Relaxed structures: P63/mmc LaSeF(0001) on F-43m AlAs(111)A

4 cells of LaSeF(0001) on 4 of AlAs(111)A, with [2-1-10] along [10-1]; the film is strained by −4.7% and −4.7% in the plane and +3.2% along its normal. The learned potential PET-MAD placed the film on the substrate, for up to three pairs of terminations. DFT then relaxed up to 6 Å on each side of the interface, with the rest of the substrate held and the rest of the film rigid, and the same atoms of each slab alone.

The interface (28 Al, 28 As, 20 F, 20 La and 20 Se atoms), relaxed in r2SCAN+rVV10:
116
Lattice="8.0146 0 0 4.0073 6.9409 0 0 0 57.6" pbc="T T F"
As 4.052 2.343 6.828
As 7.966 2.342 6.829
As 6.01 5.733 6.828
Al 0.438 0.255 7.906
Al 3.571 0.254 7.906
Al 2.001 2.975 7.903
Al 6.008 3.475 7.877
As 6.01 3.473 10.339
As 10.016 3.497 10.308
As 8.032 6.933 10.312
As 12.004 6.933 10.312
Al 2.002 1.162 11.133
Al 6.01 1.178 11.127
Al 4.021 4.622 11.127
Al 7.997 4.621 11.128
As 2.004 1.157 13.59
As 6.011 1.157 13.59
As 4.007 4.627 13.59
As 8.015 4.627 13.59
Al 4.007 2.314 14.408
Al 8.015 2.314 14.408
Al 6.011 5.784 14.408
Al 10.018 5.784 14.408
As 4.007 2.314 16.862
As 8.015 2.314 16.862
As 6.011 5.784 16.862
As 10.018 5.784 16.862
Al 0 0 17.68
Al 4.007 0 17.68
Al 2.004 3.47 17.68
Al 6.011 3.47 17.68
As 0 0 20.134
As 4.007 0 20.134
As 2.004 3.47 20.134
As 6.011 3.47 20.134
Al 2.004 1.157 20.952
Al 6.011 1.157 20.952
Al 4.007 4.627 20.952
Al 8.015 4.627 20.952
As 2.004 1.157 23.406
As 6.011 1.157 23.406
As 4.007 4.627 23.406
As 8.015 4.627 23.406
Al 4.008 2.32 24.238
Al 8.016 2.316 24.226
Al 6.008 5.78 24.228
Al 10.024 5.78 24.227
As 8.022 2.301 26.654
As 4.014 2.369 26.731
As 5.945 5.758 26.7
As 10.093 5.764 26.698
Al 8.019 6.922 26.99
Al 6.086 3.451 27.572
Al 9.958 3.454 27.571
Al 8.021 0.068 27.668
Se 6.128 3.518 29.896
Se 9.927 3.519 29.896
As 8.026 0.104 29.966
F 4.02 2.135 31.592
La 4.021 4.658 31.719
F 6.159 5.855 31.805
F 9.899 5.853 31.813
La 1.953 1.196 31.992
La 6.087 1.195 31.99
La 8.028 4.607 32.108
F 8.027 2.361 32.176
Se 4.019 0.041 34.087
Se 2.088 3.513 34.064
Se 5.953 3.513 34.065
Se 4.02 6.904 34.07
F 2.016 1.177 36.193
F 6.024 1.177 36.193
La 4.019 2.333 36.194
La 8.027 2.333 36.194
F 4.02 4.648 36.193
F 8.027 4.648 36.193
La 6.023 5.803 36.194
La 10.03 5.803 36.194
Se 0.013 0.018 38.308
Se 4.02 0.018 38.308
Se 2.016 3.489 38.308
Se 6.024 3.489 38.308
La 2.018 1.176 40.424
La 6.025 1.176 40.424
F 4.022 2.331 40.424
F 8.029 2.331 40.424
La 4.021 4.646 40.424
La 8.029 4.646 40.424
F 6.025 5.802 40.424
F 10.033 5.802 40.424
Se 0.013 0.018 42.538
Se 4.02 0.018 42.538
Se 2.017 3.489 42.538
Se 6.024 3.489 42.538
F 2.016 1.177 44.651
F 6.024 1.177 44.651
La 4.019 2.333 44.652
La 8.027 2.333 44.652
F 4.02 4.648 44.651
F 8.027 4.648 44.651
La 6.023 5.803 44.652
La 10.03 5.803 44.652
Se 4.017 0.121 46.761
Se 8.024 0.121 46.761
Se 2.014 3.369 46.776
Se 6.021 3.369 46.776
La 4.019 4.697 48.606
La 8.026 4.697 48.606
F 6.022 5.734 48.689
F 10.03 5.734 48.689
La 2.017 1.076 49.228
La 6.024 1.076 49.228
F 4.023 2.595 49.596
F 8.03 2.595 49.596
Se 4.019 6.651 50.815
Se 8.026 6.651 50.815

The strained slab of P63/mmc LaSeF(0001) alone (20 F, 20 La and 20 Se atoms), relaxed in r2SCAN+rVV10:
60
Lattice="8.0146 0 0 4.0073 6.9409 0 0 0 34.56" pbc="T T F"
Se 2.016 3.194 6.876
Se 6.023 3.193 6.877
F 6.023 6.038 8.134
F 10.03 6.039 8.134
La 4.019 4.539 8.513
La 8.027 4.538 8.513
F 4.02 2.249 8.979
F 8.027 2.248 8.978
La 2.016 1.22 9.065
La 6.023 1.22 9.065
Se 6.023 3.573 10.932
Se 10.03 3.573 10.932
Se 4.02 6.825 10.912
Se 8.026 6.825 10.912
F 2.017 1.164 13.055
F 6.024 1.164 13.055
La 4.019 2.319 13.056
La 8.027 2.319 13.056
F 4.02 4.634 13.055
F 8.027 4.634 13.055
La 6.023 5.79 13.056
La 10.03 5.79 13.056
Se 0.013 0.004 15.17
Se 4.02 0.004 15.17
Se 2.017 3.475 15.17
Se 6.024 3.475 15.17
La 2.018 1.162 17.285
La 6.025 1.162 17.285
F 4.022 2.317 17.285
F 8.029 2.317 17.285
La 4.021 4.632 17.285
La 8.029 4.632 17.285
F 6.026 5.788 17.285
F 10.033 5.788 17.285
Se 0.013 0.005 19.4
Se 4.02 0.005 19.4
Se 2.017 3.475 19.4
Se 6.024 3.475 19.4
F 2.017 1.164 21.512
F 6.024 1.164 21.512
La 4.019 2.319 21.513
La 8.027 2.319 21.513
F 4.02 4.634 21.512
F 8.027 4.634 21.512
La 6.023 5.79 21.513
La 10.03 5.79 21.513
Se 4.017 0.107 23.622
Se 8.024 0.107 23.622
Se 2.014 3.355 23.638
Se 6.021 3.355 23.638
La 4.019 4.683 25.468
La 8.026 4.683 25.468
F 6.023 5.72 25.55
F 10.03 5.72 25.55
La 2.017 1.062 26.09
La 6.024 1.062 26.09
F 4.023 2.581 26.458
F 8.031 2.581 26.458
Se 4.019 6.637 27.677
Se 8.026 6.637 27.677

The interface (28 Al, 28 As, 20 F, 20 La and 20 Se atoms), relaxed in r2SCAN+rVV10:
116
Lattice="8.0146 0 0 4.0073 6.9409 0 0 0 60.48" pbc="T T F"
Al 8.012 4.636 7.745
As 4.006 2.316 8.509
As 8.014 2.434 8.742
As 6.105 5.73 8.745
As 9.919 5.732 8.744
Al 8.009 0.007 9.246
Al 4.006 0.179 9.632
Al 2.153 3.388 9.628
Al 5.858 3.384 9.628
As 0 0 11.824
As 4.008 0.005 12.056
As 2.009 3.467 12.054
As 6.006 3.466 12.054
Al 2.004 1.157 12.803
Al 6.011 1.157 12.803
Al 4.007 4.627 12.803
Al 8.015 4.627 12.803
As 2.004 1.157 15.257
As 6.011 1.157 15.257
As 4.007 4.627 15.257
As 8.015 4.627 15.257
Al 4.007 2.314 16.075
Al 8.015 2.314 16.075
Al 6.011 5.784 16.075
Al 10.018 5.784 16.075
As 4.007 2.314 18.529
As 8.015 2.314 18.529
As 6.011 5.784 18.529
As 10.018 5.784 18.529
Al 0 0 19.347
Al 4.007 0 19.347
Al 2.004 3.47 19.347
Al 6.011 3.47 19.347
As 0 0 21.801
As 4.007 0 21.801
As 2.004 3.47 21.801
As 6.011 3.47 21.801
Al 2.004 1.157 22.619
Al 6.011 1.157 22.619
Al 4.007 4.627 22.619
Al 8.015 4.627 22.619
As 1.988 1.162 25.06
As 6.036 1.164 25.06
As 8.024 4.638 25.095
As 4.015 4.656 25.076
Al 4.013 2.32 25.795
Al 6.015 5.802 25.935
Al 10.035 5.805 25.938
Al 8.021 2.319 25.971
As 4.013 2.311 28.26
As 8.025 1.946 28.385
As 5.872 5.815 28.427
As 10.207 5.845 28.432
Al 8.034 6.837 28.411
Al 6.179 3.403 28.736
Al 9.87 3.421 28.729
F 6.021 3.59 30.524
F 10.04 3.598 30.518
La 4.023 4.995 31.223
La 8.029 4.848 31.366
Se 6.027 6.318 32.868
Se 10.034 6.316 32.868
Se 8.032 2.738 33.099
Se 4.024 2.838 33.051
La 4.022 0.529 35.11
F 2.022 1.635 35.129
F 6.024 1.635 35.128
La 6.02 3.964 35.105
La 10.04 3.964 35.105
F 4.023 5.173 35.095
F 8.03 5.17 35.07
La 8.03 0.518 35.173
Se 4.023 2.822 37.241
Se 8.03 2.822 37.241
Se 6.026 6.293 37.241
Se 10.034 6.293 37.241
F 4.022 0.511 39.353
F 8.03 0.511 39.353
La 2.018 1.666 39.354
La 6.026 1.666 39.354
F 6.026 3.981 39.353
F 10.033 3.981 39.353
La 4.022 5.137 39.354
La 8.029 5.137 39.354
Se 4.022 2.822 41.468
Se 8.03 2.822 41.468
Se 6.026 6.293 41.468
Se 10.034 6.293 41.468
La 4.024 0.509 43.584
La 8.031 0.509 43.584
F 2.021 1.665 43.584
F 6.028 1.665 43.584
La 6.027 3.979 43.584
La 10.035 3.979 43.584
F 4.024 5.135 43.584
F 8.032 5.135 43.584
Se 4.023 2.822 45.698
Se 8.03 2.822 45.698
Se 6.026 6.293 45.698
Se 10.034 6.293 45.698
F 4.026 0.524 47.806
F 8.034 0.524 47.806
La 2.023 1.657 47.81
La 6.03 1.657 47.81
F 6.029 3.965 47.803
F 10.037 3.965 47.803
La 4.024 5.146 47.832
La 8.032 5.146 47.832
Se 6.021 6.34 49.909
Se 10.028 6.34 49.909
Se 4.026 2.796 49.966
Se 8.033 2.796 49.966
La 6.031 4.192 51.615
La 10.038 4.192 51.615
F 4.03 4.478 52.84
F 8.037 4.478 52.84

The strained slab of P63/mmc LaSeF(0001) alone (20 F, 20 La and 20 Se atoms), relaxed in r2SCAN+rVV10:
60
Lattice="8.0146 0 0 4.0073 6.9409 0 0 0 35.84" pbc="T T F"
F 6.028 4.734 6.519
F 10.035 4.734 6.519
La 4.024 4.97 7.757
La 8.031 4.969 7.757
Se 6.028 6.351 9.411
Se 10.035 6.35 9.412
Se 4.027 2.801 9.455
Se 8.034 2.8 9.455
La 4.023 0.544 11.6
La 8.03 0.544 11.601
F 2.02 1.679 11.572
F 6.027 1.68 11.572
La 6.027 3.995 11.558
La 10.035 3.995 11.558
F 4.024 5.179 11.559
F 8.031 5.179 11.56
Se 4.023 2.853 13.693
Se 8.03 2.853 13.693
Se 6.027 6.323 13.693
Se 10.034 6.323 13.693
F 4.023 0.541 15.805
F 8.03 0.541 15.805
La 2.018 1.697 15.806
La 6.026 1.697 15.806
F 6.026 4.012 15.805
F 10.034 4.012 15.805
La 4.022 5.167 15.806
La 8.029 5.167 15.806
Se 4.023 2.853 17.92
Se 8.03 2.853 17.92
Se 6.026 6.323 17.92
Se 10.034 6.323 17.92
La 4.024 0.54 20.036
La 8.031 0.54 20.036
F 2.021 1.695 20.036
F 6.028 1.695 20.036
La 6.028 4.01 20.036
La 10.035 4.01 20.036
F 4.024 5.165 20.036
F 8.032 5.165 20.036
Se 4.023 2.853 22.15
Se 8.03 2.853 22.15
Se 6.027 6.323 22.15
Se 10.034 6.323 22.15
F 4.026 0.554 24.258
F 8.034 0.554 24.258
La 2.023 1.687 24.262
La 6.03 1.687 24.262
F 6.029 3.995 24.255
F 10.037 3.995 24.255
La 4.025 5.176 24.284
La 8.032 5.176 24.284
Se 4.026 2.826 26.418
Se 8.033 2.826 26.418
Se 6.021 6.37 26.361
Se 10.028 6.37 26.361
La 6.031 4.223 28.067
La 10.038 4.223 28.067
F 4.03 4.509 29.292
F 8.037 4.509 29.292

The interface (28 Al, 28 As, 20 F, 20 La and 20 Se atoms), relaxed in r2SCAN+rVV10:
116
Lattice="8.0146 0 0 4.0073 6.9409 0 0 0 57.6" pbc="T T F"
Al 8.012 4.636 6.609
As 4.006 2.316 7.374
As 8.014 2.434 7.607
As 6.105 5.73 7.61
As 9.919 5.732 7.608
Al 8.009 0.007 8.11
Al 4.006 0.179 8.496
Al 2.153 3.388 8.492
Al 5.858 3.384 8.493
As 0 0 10.688
As 4.008 0.005 10.921
As 2.009 3.467 10.918
As 6.006 3.466 10.919
Al 2.004 1.157 11.668
Al 6.011 1.157 11.668
Al 4.007 4.627 11.668
Al 8.015 4.627 11.668
As 2.004 1.157 14.122
As 6.011 1.157 14.122
As 4.007 4.627 14.122
As 8.015 4.627 14.122
Al 4.007 2.314 14.94
Al 8.015 2.314 14.94
Al 6.011 5.784 14.94
Al 10.018 5.784 14.94
As 4.007 2.314 17.394
As 8.015 2.314 17.394
As 6.011 5.784 17.394
As 10.018 5.784 17.394
Al 0 0 18.212
Al 4.007 0 18.212
Al 2.004 3.47 18.212
Al 6.011 3.47 18.212
As 0 0 20.666
As 4.007 0 20.666
As 2.004 3.47 20.666
As 6.011 3.47 20.666
Al 2.004 1.157 21.484
Al 6.011 1.157 21.484
Al 4.007 4.627 21.484
Al 8.015 4.627 21.484
As 1.999 1.15 23.923
As 6.027 1.151 23.925
As 4.016 4.634 23.941
As 8.038 4.635 23.954
Al 4.014 2.306 24.698
Al 8.019 2.306 24.795
Al 6.014 5.786 24.797
Al 10.046 5.796 24.826
As 8.034 2.073 27.229
As 3.998 2.262 27.176
As 5.835 5.876 27.272
As 10.303 5.915 27.298
Al 8.062 6.739 27.296
Al 9.914 3.528 27.638
Al 6.101 3.465 27.66
Se 6.002 3.523 30.183
Se 10.037 3.521 30.181
F 2.025 0.718 31.469
F 6.005 0.72 31.47
La 8.023 2.14 31.835
La 4.011 2.149 31.899
F 4.014 4.48 32.211
F 8.021 4.469 32.198
La 6.019 5.525 32.362
La 10.023 5.525 32.361
Se 2.007 3.139 34.18
Se 6.022 3.138 34.179
Se 4.015 6.83 34.187
Se 8.022 6.822 34.194
La 2.013 0.927 36.349
La 6.021 0.927 36.349
F 4.018 2.082 36.348
F 8.025 2.082 36.348
La 4.017 4.397 36.349
La 8.024 4.397 36.349
F 6.021 5.553 36.348
F 10.029 5.553 36.348
Se 2.014 3.241 38.463
Se 6.021 3.241 38.463
Se 4.018 6.712 38.463
Se 8.025 6.712 38.463
F 2.016 0.929 40.579
F 6.023 0.929 40.579
La 4.019 2.084 40.579
La 8.026 2.084 40.579
F 4.019 4.399 40.579
F 8.027 4.399 40.579
La 6.023 5.554 40.579
La 10.03 5.554 40.579
Se 2.014 3.241 42.693
Se 6.022 3.241 42.693
Se 4.018 6.712 42.693
Se 8.025 6.712 42.693
La 2.013 0.927 44.807
La 6.021 0.927 44.807
F 4.018 2.082 44.806
F 8.025 2.082 44.806
La 4.017 4.397 44.807
La 8.024 4.397 44.807
F 6.021 5.553 44.806
F 10.029 5.553 44.806
Se 2.011 3.361 46.931
Se 6.019 3.361 46.931
Se 4.015 6.609 46.916
Se 8.022 6.609 46.916
F 2.013 0.997 48.844
F 6.02 0.997 48.844
La 4.016 2.033 48.761
La 8.024 2.033 48.761
La 6.022 5.654 49.383
La 10.029 5.654 49.383
F 4.021 4.135 49.751
F 8.028 4.135 49.751
Se 4.016 0.08 50.97
Se 8.024 0.08 50.97
